Relaxed structures from a DFT study of H at the Σ11 (113)[1-10] symmetric tilt grain boundary in bcc Mo

They can include metastable forms and reference structures, such as a clean host or a free molecule. Learned potentials proposed many of the starting structures, and made any amorphous part.

A bicrystal and its third vector (HMo168), relaxed in r2SCAN:
169
Lattice="6.6838 7.3892 0.0076 -6.6838 7.3892 0.0076 0 0.0279 27.1547" pbc="T T T"
Mo -1.114 4.395 0.203
Mo 3.342 4.395 0.195
Mo -5.57 7.184 0.156
Mo -1.114 7.184 0.163
Mo 3.342 7.184 0.156
Mo 1.114 11.783 0.203
Mo -1.114 1.755 0.385
Mo -3.342 9.144 0.4
Mo 1.114 9.145 0.397
Mo -3.342 6.427 1.459
Mo 1.114 6.427 1.467
Mo 5.569 6.427 1.46
Mo -3.342 3.716 1.663
Mo 1.114 3.716 1.671
Mo -1.114 11.105 1.671
Mo -5.57 8.519 2.301
Mo -1.114 8.519 2.293
Mo 3.342 8.519 2.293
Mo 3.342 5.721 2.746
Mo -1.114 5.721 2.753
Mo 1.114 13.11 2.753
Mo -1.114 3.079 3.079
Mo -3.342 10.468 3.094
Mo 1.114 10.468 3.087
Mo -3.342 7.796 3.67
Mo 1.114 7.796 3.662
Mo 5.57 7.796 3.662
Mo -3.342 5.053 4.14
Mo 1.114 5.053 4.148
Mo -1.114 12.442 4.147
Mo 1.114 2.414 4.576
Mo -1.114 9.803 4.577
Mo 3.342 9.803 4.577
Mo -5.57 7.096 5.072
Mo -1.114 7.096 5.081
Mo 3.342 7.096 5.073
Mo 3.342 4.413 5.547
Mo -1.114 4.413 5.555
Mo 1.114 11.803 5.553
Mo -1.114 1.747 5.993
Mo -3.342 9.136 6.008
Mo 1.114 9.135 6.002
Mo -3.341 6.439 6.481
Mo 1.114 6.44 6.49
Mo 5.569 6.439 6.481
Mo -3.342 3.749 6.966
Mo 1.114 3.748 6.976
Mo -1.114 11.138 6.973
Mo -5.57 8.453 7.461
Mo -1.113 8.452 7.455
Mo 3.341 8.452 7.455
Mo -1.113 5.752 7.944
Mo 3.341 5.752 7.936
Mo 1.114 13.142 7.941
Mo -1.114 3.083 8.387
Mo -3.342 10.472 8.402
Mo 1.114 10.474 8.39
Mo -3.34 7.799 8.862
Mo 1.114 7.796 8.861
Mo 5.568 7.799 8.855
Mo -3.342 5.08 9.355
Mo 1.114 5.078 9.363
Mo -1.114 12.47 9.363
Mo 1.114 2.45 9.811
Mo -1.114 9.843 9.809
Mo 3.342 9.843 9.809
Mo -5.57 7.091 10.255
Mo -1.112 7.088 10.269
Mo 3.34 7.088 10.261
Mo -1.114 4.42 10.888
Mo 3.342 4.42 10.881
Mo 1.114 11.814 10.89
Mo -1.114 1.771 11.189
Mo -3.342 9.16 11.204
Mo 1.114 9.175 11.189
Mo -3.342 6.356 11.601
Mo 1.114 6.36 11.622
Mo 5.57 6.356 11.601
Mo -3.34 3.779 12.301
Mo 1.114 3.761 12.3
Mo -1.116 11.168 12.309
Mo -5.57 8.423 12.476
Mo -1.114 8.442 12.466
Mo 3.342 8.442 12.466
Mo -1.118 3.012 13.762
H 1.114 5.649 13.792
Mo -1.074 5.664 13.842
Mo 3.302 5.663 13.834
Mo -3.332 7.613 13.76
Mo 5.56 7.613 13.753
Mo 1.114 7.684 13.754
Mo -3.338 10.401 13.778
Mo 1.114 10.434 13.772
Mo 1.114 13.067 13.88
Mo -5.57 8.406 15.051
Mo -1.115 8.42 15.052
Mo 3.343 8.42 15.052
Mo -3.338 3.748 15.228
Mo 1.114 3.736 15.242
Mo -1.118 11.137 15.236
Mo -3.34 6.327 15.888
Mo 1.114 6.334 15.89
Mo 5.568 6.327 15.888
Mo -1.113 1.737 16.319
Mo -3.343 9.127 16.335
Mo 1.114 9.142 16.334
Mo 3.342 4.385 16.644
Mo -1.114 4.384 16.651
Mo 1.114 11.776 16.653
Mo -5.57 7.053 17.237
Mo -1.113 7.054 17.245
Mo 3.341 7.054 17.238
Mo 1.114 2.41 17.718
Mo -1.115 9.802 17.722
Mo 3.343 9.802 17.722
Mo -3.342 5.046 18.151
Mo 1.114 5.043 18.16
Mo -1.114 12.435 18.159
Mo -3.341 7.759 18.671
Mo 1.114 7.757 18.66
Mo 5.569 7.759 18.664
Mo -1.114 3.047 19.124
Mo -3.342 10.436 19.139
Mo 1.114 10.439 19.135
Mo -1.113 5.713 19.577
Mo 3.341 5.713 19.569
Mo 1.114 13.103 19.578
Mo -5.57 8.411 20.073
Mo -1.113 8.411 20.065
Mo 3.341 8.411 20.065
Mo 1.114 3.713 20.551
Mo -1.114 11.102 20.553
Mo 3.342 11.102 20.553
Mo -3.342 6.398 21.026
Mo 1.114 6.399 21.033
Mo 5.57 6.398 21.026
Mo -1.114 1.711 21.514
Mo -3.342 9.1 21.529
Mo 1.114 9.1 21.521
Mo -1.114 4.377 21.972
Mo 3.341 4.377 21.964
Mo 1.114 11.767 21.973
Mo -5.57 7.051 22.424
Mo -1.114 7.051 22.431
Mo 3.342 7.051 22.423
Mo 1.114 2.383 22.94
Mo -1.114 9.772 22.94
Mo 3.342 9.772 22.94
Mo -3.342 5.007 23.384
Mo 1.114 5.007 23.391
Mo -1.114 12.396 23.391
Mo -3.342 7.763 23.847
Mo 1.114 7.763 23.839
Mo 5.57 7.763 23.839
Mo -1.114 3.043 24.469
Mo -3.342 10.433 24.484
Mo 1.114 10.433 24.476
Mo -1.114 5.688 24.773
Mo 3.342 5.688 24.766
Mo 1.114 13.077 24.774
Mo -5.57 8.497 25.191
Mo -1.114 8.497 25.183
Mo 3.342 8.497 25.183
Mo 1.114 3.688 25.896
Mo -1.114 11.077 25.896
Mo 3.342 11.077 25.896
Mo -3.342 6.425 26.035
Mo 1.114 6.425 26.042
Mo 5.57 6.425 26.035
